Relaxed structures: Fm-3m LiBr(100) on I-42d CdGeAs2(100)

9 cells of LiBr(100) on 2 of CdGeAs2(100), with [01-1] along [001]; the film is strained by +3.3% and −2.4% in the plane and −0.1% along its normal. The learned potential PET-MAD placed the film on the substrate, for up to three pairs of terminations. DFT then relaxed up to 6 Å on each side of the interface, with the rest of the substrate held and the rest of the film rigid, and the same atoms of each slab alone.

The interface (64 As, 63 Br, 32 Cd, 32 Ge and 63 Li atoms), relaxed in r2SCAN+rVV10:
254
Lattice="0 11.2657 0 -11.92 0 0 0 0 56" pbc="T T F"
Ge -9.542 1.925 6.811
Ge -3.582 1.925 6.811
Cd -8.89 8.522 8.158
Cd -2.93 8.522 8.158
As -6.963 6.931 8.38
As -1.003 6.931 8.38
As -9.697 3.547 8.536
As -3.737 3.547 8.536
As -7.97 1.732 8.694
As -2.01 1.732 8.694
As -10.715 10.197 8.703
As -4.755 10.197 8.703
Cd -11.816 2.871 10.042
Cd -5.856 2.871 10.042
Cd -8.752 5.803 9.996
Cd -2.792 5.803 9.996
Ge -6.031 8.477 10.015
Ge -0.071 8.477 10.015
Ge -9.02 0.016 10.144
Ge -3.06 0.016 10.144
As -7.477 9.884 11.415
As -1.517 9.884 11.415
As -10.596 7.047 11.502
As -4.636 7.047 11.502
As -10.305 1.415 11.636
As -4.345 1.415 11.636
As -7.441 4.24 11.694
As -1.481 4.24 11.694
Cd -5.96 0 13.043
Cd 0 0 13.043
Ge -8.94 2.816 13.043
Ge -2.98 2.816 13.043
Ge -5.96 5.633 13.043
Ge 0 5.633 13.043
Cd -8.94 8.449 13.043
Cd -2.98 8.449 13.043
As -10.43 4.225 14.363
As -4.47 4.225 14.363
As -7.621 1.408 14.534
As -1.661 1.408 14.534
As -7.279 7.041 14.534
As -1.319 7.041 14.534
As -10.43 9.857 14.704
As -4.47 9.857 14.704
Ge -8.94 0 16.023
Ge -2.98 0 16.023
Cd -5.96 2.816 16.023
Cd 0 2.816 16.023
Cd -8.94 5.633 16.023
Cd -2.98 5.633 16.023
Ge -5.96 8.449 16.023
Ge 0 8.449 16.023
As -7.45 9.857 17.343
As -1.49 9.857 17.343
As -10.259 1.408 17.514
As -4.299 1.408 17.514
As -10.601 7.041 17.514
As -4.641 7.041 17.514
As -7.45 4.225 17.684
As -1.49 4.225 17.684
Cd -5.96 0 19.003
Cd 0 0 19.003
Ge -8.94 2.816 19.003
Ge -2.98 2.816 19.003
Ge -5.96 5.633 19.003
Ge 0 5.633 19.003
Cd -8.94 8.449 19.003
Cd -2.98 8.449 19.003
As -10.43 4.225 20.323
As -4.47 4.225 20.323
As -7.621 1.408 20.494
As -1.661 1.408 20.494
As -7.279 7.041 20.494
As -1.319 7.041 20.494
As -10.43 9.857 20.664
As -4.47 9.857 20.664
Ge -8.94 0 21.983
Ge -2.98 0 21.983
Cd -5.96 2.816 21.983
Cd 0 2.816 21.983
Cd -8.94 5.633 21.983
Cd -2.98 5.633 21.983
Ge -5.96 8.449 21.983
Ge 0 8.449 21.983
As -7.45 9.857 23.303
As -1.49 9.857 23.303
As -10.259 1.408 23.474
As -4.299 1.408 23.474
As -10.601 7.041 23.474
As -4.641 7.041 23.474
As -7.45 4.225 23.644
As -1.49 4.225 23.644
Cd -5.96 0 24.963
Cd 0 0 24.963
Ge -8.94 2.816 24.963
Ge -2.98 2.816 24.963
Ge -5.96 5.633 24.963
Ge 0 5.633 24.963
Cd -8.94 8.449 24.963
Cd -2.98 8.449 24.963
As -10.438 4.212 26.322
As -4.499 4.194 26.346
As -7.271 7.048 26.406
As -1.343 7.016 26.431
As -7.587 1.423 26.459
As -1.66 1.403 26.49
As -10.421 9.899 26.507
As -4.449 9.901 26.565
Ge -5.976 8.522 27.831
Ge -0.029 8.546 27.781
Ge -8.97 0 27.897
Cd -8.923 5.668 27.936
Ge -3.05 0.031 28.001
Cd -11.804 2.66 28.04
Cd -3 5.627 28.012
Cd -5.91 2.687 28.115
As -7.757 9.538 29.192
As -1.73 9.577 29.236
As -10.554 7.35 29.43
As -9.903 1.497 29.55
Ge -0.243 5.688 29.492
As -4.603 7.302 29.531
As -4.072 1.487 29.674
As -7.756 4.026 29.813
As -1.607 3.971 29.819
Ge -6.306 5.73 29.791
Cd -11.708 11.056 29.99
Cd -5.959 11.114 30.093
Br -10.449 10.079 32.803
Li -4.304 0.765 32.948
Br -6.386 2.517 32.897
Li -8.382 4.397 32.855
Br -10.378 6.295 32.943
Br -2.455 6.353 32.904
Br -6.391 10.08 32.867
Br -2.43 10.114 32.937
Li -8.522 0.792 33.025
Br -10.451 2.596 32.977
Li -0.509 4.464 32.986
Br -6.394 6.321 32.952
Li -8.491 8.2 33.021
Li -4.364 8.206 32.992
Br -2.427 2.589 33.059
Li -4.388 4.41 33.141
Li -0.474 8.173 33.064
Li -0.508 0.763 33.24
Br -8.416 0.669 35.635
Li -10.387 2.622 35.639
Li -6.423 2.554 35.596
Li -10.374 6.286 35.607
Li -2.441 6.337 35.615
Br -8.4 8.216 35.633
Li -6.388 10.102 35.647
Li -2.47 10.08 35.623
Br -4.437 0.688 35.674
Br -0.438 0.679 35.738
Li -2.443 2.584 35.693
Br -8.377 4.439 35.651
Br -4.442 4.457 35.698
Br -0.464 4.467 35.69
Li -6.432 6.315 35.703
Br -4.441 8.203 35.657
Br -0.444 8.21 35.664
Li -10.397 10.072 35.675
Li -8.4 0.687 38.375
Li -4.427 0.687 38.375
Li -0.454 0.687 38.375
Br -10.387 2.565 38.375
Br -6.413 2.565 38.375
Br -2.44 2.565 38.375
Li -8.4 4.442 38.375
Li -4.427 4.442 38.375
Li -0.454 4.442 38.375
Br -10.387 6.32 38.375
Br -6.413 6.32 38.375
Br -2.44 6.32 38.375
Li -8.4 8.197 38.375
Li -4.427 8.197 38.375
Li -0.454 8.197 38.375
Br -10.387 10.075 38.375
Br -6.413 10.075 38.375
Br -2.44 10.075 38.375
Br -8.4 0.687 41.092
Br -4.427 0.687 41.092
Br -0.454 0.687 41.092
Li -10.387 2.565 41.092
Li -6.413 2.565 41.092
Li -2.44 2.565 41.092
Br -8.4 4.442 41.092
Br -4.427 4.442 41.092
Br -0.454 4.442 41.092
Li -10.387 6.32 41.092
Li -6.413 6.32 41.092
Li -2.44 6.32 41.092
Br -8.4 8.197 41.092
Br -4.427 8.197 41.092
Br -0.454 8.197 41.092
Li -10.387 10.075 41.092
Li -6.413 10.075 41.092
Li -2.44 10.075 41.092
Li -8.4 0.687 43.809
Li -4.427 0.687 43.809
Li -0.454 0.687 43.809
Br -10.387 2.565 43.809
Br -6.413 2.565 43.809
Br -2.44 2.565 43.809
Li -8.4 4.442 43.809
Li -4.427 4.442 43.809
Li -0.454 4.442 43.809
Br -10.387 6.32 43.809
Br -6.413 6.32 43.809
Br -2.44 6.32 43.809
Li -8.4 8.197 43.809
Li -4.427 8.197 43.809
Li -0.454 8.197 43.809
Br -10.387 10.075 43.809
Br -6.413 10.075 43.809
Br -2.44 10.075 43.809
Br -8.399 0.685 46.483
Br -4.426 0.685 46.483
Br -0.453 0.685 46.483
Br -8.399 4.44 46.483
Br -4.426 4.44 46.483
Br -0.453 4.44 46.483
Br -8.399 8.195 46.483
Br -4.426 8.195 46.483
Br -0.453 8.195 46.483
Li -10.374 2.573 46.566
Li -6.401 2.573 46.566
Li -2.428 2.573 46.566
Li -10.374 6.328 46.566
Li -6.401 6.328 46.566
Li -2.428 6.328 46.566
Li -10.374 10.083 46.566
Li -6.401 10.083 46.566
Li -2.428 10.083 46.566
Li -8.399 0.688 49.04
Li -4.426 0.688 49.04
Li -0.453 0.688 49.04
Li -8.399 4.444 49.04
Li -4.426 4.444 49.04
Li -0.453 4.444 49.04
Li -8.399 8.199 49.04
Li -4.426 8.199 49.04
Li -0.453 8.199 49.04
Br -10.386 2.561 49.271
Br -6.413 2.561 49.271
Br -2.44 2.561 49.271
Br -10.386 6.316 49.271
Br -6.413 6.316 49.271
Br -2.44 6.316 49.271
Br -10.386 10.071 49.271
Br -6.413 10.071 49.271
Br -2.44 10.071 49.271

The strained slab of Fm-3m LiBr(100) alone (63 Br and 63 Li atoms), relaxed in r2SCAN+rVV10:
126
Lattice="0 11.2657 0 -11.92 0 0 0 0 30.24" pbc="T T F"
Br -10.379 2.547 6.943
Br -6.406 2.549 6.942
Br -2.435 2.549 6.941
Br -10.378 6.301 6.941
Br -6.404 6.307 6.94
Br -2.428 6.301 6.941
Br -10.383 10.057 6.948
Br -6.408 10.058 6.943
Br -2.432 10.059 6.94
Li -8.415 0.686 7.177
Li -4.423 0.671 7.177
Li -0.458 0.675 7.177
Li -8.384 4.434 7.177
Li -4.426 4.432 7.179
Li -0.462 4.433 7.18
Li -8.407 8.192 7.182
Li -4.436 8.188 7.181
Li -0.444 8.179 7.179
Li -10.386 2.556 9.628
Li -6.409 2.554 9.631
Li -2.437 2.556 9.638
Li -10.383 6.312 9.632
Li -6.408 6.313 9.637
Li -2.436 6.312 9.629
Li -10.385 10.069 9.642
Li -6.412 10.068 9.627
Li -2.436 10.067 9.63
Br -8.393 0.673 9.728
Br -4.42 0.672 9.727
Br -0.449 0.675 9.732
Br -8.395 4.425 9.728
Br -4.418 4.426 9.733
Br -0.446 4.428 9.73
Br -8.394 8.184 9.732
Br -4.418 8.186 9.73
Br -0.448 8.181 9.73
Li -8.395 0.674 12.404
Li -4.421 0.674 12.404
Li -0.448 0.674 12.404
Br -10.382 2.552 12.404
Br -6.408 2.552 12.404
Br -2.435 2.552 12.404
Li -8.395 4.43 12.404
Li -4.421 4.43 12.404
Li -0.448 4.43 12.404
Br -10.382 6.307 12.404
Br -6.408 6.307 12.404
Br -2.435 6.307 12.404
Li -8.395 8.185 12.404
Li -4.421 8.185 12.404
Li -0.448 8.185 12.404
Br -10.382 10.062 12.404
Br -6.408 10.062 12.404
Br -2.435 10.062 12.404
Br -8.395 0.674 15.122
Br -4.421 0.674 15.122
Br -0.448 0.674 15.122
Li -10.382 2.552 15.122
Li -6.408 2.552 15.122
Li -2.435 2.552 15.122
Br -8.395 4.43 15.122
Br -4.421 4.43 15.122
Br -0.448 4.43 15.122
Li -10.382 6.307 15.122
Li -6.408 6.307 15.122
Li -2.435 6.307 15.122
Br -8.395 8.185 15.122
Br -4.421 8.185 15.122
Br -0.448 8.185 15.122
Li -10.382 10.062 15.122
Li -6.408 10.062 15.122
Li -2.435 10.062 15.122
Li -8.395 0.674 17.839
Li -4.421 0.674 17.839
Li -0.448 0.674 17.839
Br -10.382 2.552 17.839
Br -6.408 2.552 17.839
Br -2.435 2.552 17.839
Li -8.395 4.43 17.839
Li -4.421 4.43 17.839
Li -0.448 4.43 17.839
Br -10.382 6.307 17.839
Br -6.408 6.307 17.839
Br -2.435 6.307 17.839
Li -8.395 8.185 17.839
Li -4.421 8.185 17.839
Li -0.448 8.185 17.839
Br -10.382 10.062 17.839
Br -6.408 10.062 17.839
Br -2.435 10.062 17.839
Br -8.394 0.672 20.513
Br -4.421 0.672 20.513
Br -0.447 0.672 20.513
Br -8.394 4.427 20.513
Br -4.421 4.427 20.513
Br -0.447 4.427 20.513
Br -8.394 8.183 20.513
Br -4.421 8.183 20.513
Br -0.447 8.183 20.513
Li -10.369 2.56 20.596
Li -6.396 2.56 20.596
Li -2.422 2.56 20.596
Li -10.369 6.316 20.596
Li -6.396 6.316 20.596
Li -2.422 6.316 20.596
Li -10.369 10.071 20.596
Li -6.396 10.071 20.596
Li -2.422 10.071 20.596
Li -8.394 0.676 23.07
Li -4.421 0.676 23.07
Li -0.447 0.676 23.07
Li -8.394 4.431 23.07
Li -4.421 4.431 23.07
Li -0.447 4.431 23.07
Li -8.394 8.186 23.07
Li -4.421 8.186 23.07
Li -0.447 8.186 23.07
Br -10.381 2.548 23.3
Br -6.408 2.548 23.3
Br -2.434 2.548 23.3
Br -10.381 6.304 23.3
Br -6.408 6.304 23.3
Br -2.434 6.304 23.3
Br -10.381 10.059 23.3
Br -6.408 10.059 23.3
Br -2.434 10.059 23.3

The interface (64 As, 63 Br, 32 Cd, 32 Ge and 63 Li atoms), relaxed in r2SCAN+rVV10:
254
Lattice="0 11.2657 0 -11.92 0 0 0 0 56" pbc="T T F"
As -7.054 0.452 6.623
As -1.094 0.452 6.623
As -11.176 10.051 6.831
As -5.216 10.051 6.831
Ge -8.968 11.015 8.177
Ge -3.008 11.015 8.177
Ge -6.465 8.421 8.28
Ge -0.505 8.421 8.28
Cd -6.384 2.296 8.359
Cd -0.424 2.296 8.359
Cd -8.351 6.512 8.467
Cd -2.391 6.512 8.467
As -10.137 1.492 9.496
As -4.177 1.492 9.496
As -10.712 7.091 9.502
As -4.752 7.091 9.502
As -7.474 4.28 9.715
As -1.514 4.28 9.715
As -7.612 9.88 9.842
As -1.652 9.88 9.842
Cd -11.797 0.12 11.087
Cd -5.838 0.12 11.087
Ge -8.937 2.848 11.1
Ge -2.977 2.848 11.1
Ge -11.874 5.62 11.075
Ge -5.914 5.62 11.075
Cd -9.107 8.306 11.21
Cd -3.147 8.306 11.21
As -10.43 4.225 12.432
As -4.47 4.225 12.432
As -7.621 1.408 12.603
As -1.661 1.408 12.603
As -7.279 7.041 12.603
As -1.319 7.041 12.603
As -10.43 9.857 12.774
As -4.47 9.857 12.774
Ge -8.94 0 14.093
Ge -2.98 0 14.093
Cd -5.96 2.816 14.093
Cd 0 2.816 14.093
Cd -8.94 5.633 14.093
Cd -2.98 5.633 14.093
Ge -5.96 8.449 14.093
Ge 0 8.449 14.093
As -7.45 9.857 15.412
As -1.49 9.857 15.412
As -10.259 1.408 15.583
As -4.299 1.408 15.583
As -10.601 7.041 15.583
As -4.641 7.041 15.583
As -7.45 4.225 15.754
As -1.49 4.225 15.754
Cd -5.96 0 17.073
Cd 0 0 17.073
Ge -8.94 2.816 17.073
Ge -2.98 2.816 17.073
Ge -5.96 5.633 17.073
Ge 0 5.633 17.073
Cd -8.94 8.449 17.073
Cd -2.98 8.449 17.073
As -10.43 4.225 18.392
As -4.47 4.225 18.392
As -7.621 1.408 18.563
As -1.661 1.408 18.563
As -7.279 7.041 18.563
As -1.319 7.041 18.563
As -10.43 9.857 18.734
As -4.47 9.857 18.734
Ge -8.94 0 20.053
Ge -2.98 0 20.053
Cd -5.96 2.816 20.053
Cd 0 2.816 20.053
Cd -8.94 5.633 20.053
Cd -2.98 5.633 20.053
Ge -5.96 8.449 20.053
Ge 0 8.449 20.053
As -7.45 9.857 21.372
As -1.49 9.857 21.372
As -10.259 1.408 21.543
As -4.299 1.408 21.543
As -10.601 7.041 21.543
As -4.641 7.041 21.543
As -7.45 4.225 21.714
As -1.49 4.225 21.714
Cd -5.96 0 23.033
Cd 0 0 23.033
Ge -8.94 2.816 23.033
Ge -2.98 2.816 23.033
Ge -5.96 5.633 23.033
Ge 0 5.633 23.033
Cd -8.94 8.449 23.033
Cd -2.98 8.449 23.033
As -10.43 4.225 24.352
As -4.47 4.225 24.352
As -7.621 1.408 24.523
As -1.661 1.408 24.523
As -7.279 7.041 24.523
As -1.319 7.041 24.523
As -10.43 9.857 24.694
As -4.47 9.857 24.694
Cd -11.694 2.604 25.898
Cd -5.72 2.587 25.914
Cd -9.051 5.732 26.033
Cd -3.11 5.752 26.034
Ge -5.982 8.518 26.023
Ge -0.023 8.506 26.004
Ge -8.959 11.234 26.044
Ge -3.025 11.244 26.055
As -7.264 4.196 27.193
As -1.363 4.162 27.195
As -1.446 9.942 27.429
As -7.374 9.987 27.454
As -10.145 1.397 27.62
As -10.74 7.117 27.558
As -4.755 7.155 27.599
As -4.256 1.351 27.675
Ge -8.398 2.726 28.734
Cd -8.577 8.026 28.677
Cd -0.575 0.899 28.775
Ge -2.531 2.739 28.765
Ge -11.901 5.341 28.793
Ge -5.953 5.402 28.831
Cd -2.562 7.976 28.761
Cd -6.517 0.826 29.126
As -9.715 4.381 30.07
As -3.78 4.429 30.154
As -7.941 6.104 30.301
As -1.839 6.054 30.353
Br -6.273 0.54 31.896
Br -10.613 0.679 32.868
Br -10.844 8.154 32.901
Br -2.629 0.663 32.962
Li -4.697 2.53 33.011
Li -8.624 6.267 33.04
Br -6.785 4.236 33.148
Li -1.006 6.252 33.069
Br -6.791 8.218 33.077
Br -2.919 8.191 33.092
Li -4.745 10.032 33.103
Li -9.045 2.771 33.158
Li -8.951 9.879 33.17
Li -0.809 10.022 33.23
Li -0.842 2.564 33.331
Br -10.947 4.453 33.313
Li -4.828 6.22 33.308
Br -2.845 4.361 33.429
Li -2.818 0.661 35.724
Li -10.805 8.104 35.703
Li -10.754 0.66 35.769
Br -4.862 2.444 35.806
Br -8.773 2.48 35.796
Li -6.812 4.367 35.78
Br -8.799 6.299 35.791
Li -6.818 8.156 35.752
Li -2.857 8.165 35.776
Br -0.807 10.046 35.803
Br -8.77 10.069 35.751
Br -4.85 10.089 35.762
Br -0.821 2.473 35.913
Li -2.827 4.41 35.94
Li -10.841 4.474 35.871
Br -4.87 6.296 35.883
Br -0.882 6.342 35.88
Li -6.8 0.669 36.016
Br -10.787 0.649 38.545
Br -6.813 0.649 38.545
Br -2.84 0.649 38.545
Li -8.8 2.527 38.545
Li -4.827 2.527 38.545
Li -0.853 2.527 38.545
Br -10.787 4.404 38.545
Br -6.813 4.404 38.545
Br -2.84 4.404 38.545
Li -8.8 6.282 38.545
Li -4.827 6.282 38.545
Li -0.853 6.282 38.545
Br -10.787 8.159 38.545
Br -6.813 8.159 38.545
Br -2.84 8.159 38.545
Li -8.8 10.037 38.545
Li -4.827 10.037 38.545
Li -0.853 10.037 38.545
Li -10.787 0.649 41.263
Li -6.813 0.649 41.263
Li -2.84 0.649 41.263
Br -8.8 2.527 41.263
Br -4.827 2.527 41.263
Br -0.853 2.527 41.263
Li -10.787 4.404 41.263
Li -6.813 4.404 41.263
Li -2.84 4.404 41.263
Br -8.8 6.282 41.263
Br -4.827 6.282 41.263
Br -0.853 6.282 41.263
Li -10.787 8.159 41.263
Li -6.813 8.159 41.263
Li -2.84 8.159 41.263
Br -8.8 10.037 41.263
Br -4.827 10.037 41.263
Br -0.853 10.037 41.263
Br -10.787 0.649 43.98
Br -6.813 0.649 43.98
Br -2.84 0.649 43.98
Li -8.8 2.527 43.98
Li -4.827 2.527 43.98
Li -0.853 2.527 43.98
Br -10.787 4.404 43.98
Br -6.813 4.404 43.98
Br -2.84 4.404 43.98
Li -8.8 6.282 43.98
Li -4.827 6.282 43.98
Li -0.853 6.282 43.98
Br -10.787 8.159 43.98
Br -6.813 8.159 43.98
Br -2.84 8.159 43.98
Li -8.8 10.037 43.98
Li -4.827 10.037 43.98
Li -0.853 10.037 43.98
Li -10.774 0.657 46.737
Li -6.801 0.657 46.737
Li -2.827 0.657 46.737
Br -8.799 2.524 46.654
Br -4.826 2.524 46.654
Br -0.852 2.524 46.654
Li -10.774 4.412 46.737
Li -6.801 4.412 46.737
Li -2.827 4.412 46.737
Br -8.799 6.279 46.654
Br -4.826 6.279 46.654
Br -0.852 6.279 46.654
Li -10.774 8.168 46.737
Li -6.801 8.168 46.737
Li -2.827 8.168 46.737
Br -8.799 10.035 46.654
Br -4.826 10.035 46.654
Br -0.852 10.035 46.654
Li -8.799 2.528 49.211
Li -4.826 2.528 49.211
Li -0.853 2.528 49.211
Li -8.799 6.283 49.211
Li -4.826 6.283 49.211
Li -0.853 6.283 49.211
Li -8.799 10.039 49.211
Li -4.826 10.039 49.211
Li -0.853 10.039 49.211
Br -10.786 0.645 49.441
Br -6.813 0.645 49.441
Br -2.84 0.645 49.441
Br -10.786 4.401 49.441
Br -6.813 4.401 49.441
Br -2.84 4.401 49.441
Br -10.786 8.156 49.441
Br -6.813 8.156 49.441
Br -2.84 8.156 49.441
